Relaxed crystal structures

Ti3Ni4P4 (Pm), relaxed in r2SCAN:
{"group": "Pm", "cell": {"a": 5.988, "b": 3.542, "c": 6.784, "beta": 90.14}, "sites": [["Ti", "1a", 0, 0, 0], ["Ti", "1a", 0.4955, 0, 0.8501], ["Ti", "1b", 0.5507, 0.5, 0.4887], ["Ni", "1a", 0.392, 0, 0.232], ["Ni", "1a", 0.8858, 0, 0.6091], ["Ni", "1b", 0.1685, 0.5, 0.7272], ["Ni", "1b", 0.6645, 0.5, 0.1122], ["P", "1a", 0.2582, 0, 0.5404], ["P", "1a", 0.7782, 0, 0.2956], ["P", "1b", 0.2843, 0.5, 0.0545], ["P", "1b", 0.7908, 0.5, 0.7966]]}

La2NiP2 (P63/mmc), relaxed in r2SCAN:
{"group": "P6_3/mmc", "cell": {"a": 4.123, "c": 15.267}, "sites": [["La", "4f", "1/3", "2/3", 0.6179], ["Ni", "2b", 0, 0, 0.25], ["P", "2a", 0, 0, 0], ["P", "2c", "1/3", "2/3", 0.25]]}

La2NiP2 (P63/mmc), relaxed in PBEsol:
{"group": "P6_3/mmc", "cell": {"a": 4.064, "c": 15.127}, "sites": [["La", "4f", "1/3", "2/3", 0.6174], ["Ni", "2b", 0, 0, 0.25], ["P", "2a", 0, 0, 0], ["P", "2c", "1/3", "2/3", 0.25]]}

VNi2P3 (Pmc21), relaxed in r2SCAN:
{"group": "Pmc2_1", "cell": {"a": 3.221, "b": 8.716, "c": 5.206}, "sites": [["V", "2a", 0, 0.1091, 0], ["Ni", "2a", 0, 0.2236, 0.4999], ["Ni", "2b", 0.5, 0.4756, 0.5143], ["P", "2a", 0, 0.3797, 0.8318], ["P", "2b", 0.5, 0.0716, 0.6641], ["P", "2b", 0.5, 0.2837, 0.2043]]}

VNi2P3 (Pnma), relaxed in r2SCAN:
{"group": "Pnma", "cell": {"a": 5.158, "b": 10.001, "c": 5.85}, "sites": [["V", "4c", -0.0063, 0.25, 0.2132], ["Ni", "8d", 0.0014, 0.5818, 0.202], ["P", "4c", 0.1923, 0.25, 0.5835], ["P", "8d", 0.1972, 0.5817, 0.575]]}

Zr2Ni2P3 (C2/m), relaxed in r2SCAN:
{"group": "C2/m", "cell": {"a": 13.456, "b": 3.659, "c": 10.339, "beta": 124.11}, "sites": [["Zr", "4i", 0.1025, 0, 0.4489], ["Zr", "4i", 0.2384, 0, 0.847], ["Ni", "4i", 0.0899, 0, 0.1637], ["Ni", "4i", 0.4514, 0, 0.1861], ["P", "4i", 0.1075, 0, 0.9635], ["P", "4i", 0.3373, 0, 0.6874], ["P", "4i", 0.41, 0, 0.3645]]}

TaNi4P2 (P42/mnm), relaxed in r2SCAN:
{"group": "P4_2/mnm", "cell": {"a": 6.783, "c": 3.498}, "sites": [["Ta", "2a", 0, 0, 0], ["Ni", "8i", 0.1705, 0.5811, 0], ["P", "4f", 0.2787, 0.2787, 0]]}

Hf2Ni2P3 (C2/m), relaxed in r2SCAN:
{"group": "C2/m", "cell": {"a": 13.317, "b": 3.623, "c": 10.239, "beta": 123.53}, "sites": [["Hf", "4i", 0.0997, 0, 0.4481], ["Hf", "4i", 0.2396, 0, 0.8471], ["Ni", "4i", 0.0908, 0, 0.1672], ["Ni", "4i", 0.4499, 0, 0.1861], ["P", "4i", 0.1085, 0, 0.9652], ["P", "4i", 0.3352, 0, 0.6821], ["P", "4i", 0.4051, 0, 0.3623]]}
